Relaxed crystal structures

Cu2GeTeSe2 (Imm2), relaxed in r2SCAN+rVV10:
{"group": "Imm2", "cell": {"a": 4.047, "b": 11.88, "c": 5.701}, "sites": [["Cu", "4d", 0, 0.3241, 0], ["Ge", "2a", 0, 0, 0.0615], ["Te", "2b", 0, 0.5, 0.2596], ["Se", "4d", 0, 0.1721, 0.2757]]}

TiPdCu2 (Pmmn), relaxed in r2SCAN+rVV10:
{"group": "Pmmn", "origin": 2, "cell": {"a": 4.41, "b": 5.18, "c": 4.641}, "sites": [["Ti", "2a", 0.25, 0.25, 0.1489], ["Pd", "2b", 0.25, 0.75, 0.1556], ["Cu", "4e", 0.25, 0.5027, 0.647]]}

TbRuCu (Imma), relaxed in r2SCAN+rVV10:
{"group": "Imma", "cell": {"a": 5.026, "b": 5.147, "c": 7.741}, "sites": [["Tb", "4e", 0, 0.25, 0.6271], ["Ru", "4a", 0, 0, 0], ["Cu", "4c", 0.25, 0.25, 0.25]]}

TbRuCu (Imma), relaxed in r2SCAN:
{"group": "Imma", "cell": {"a": 5.051, "b": 5.161, "c": 7.783}, "sites": [["Tb", "4e", 0, 0.25, 0.6272], ["Ru", "4a", 0, 0, 0], ["Cu", "4c", 0.25, 0.25, 0.25]]}
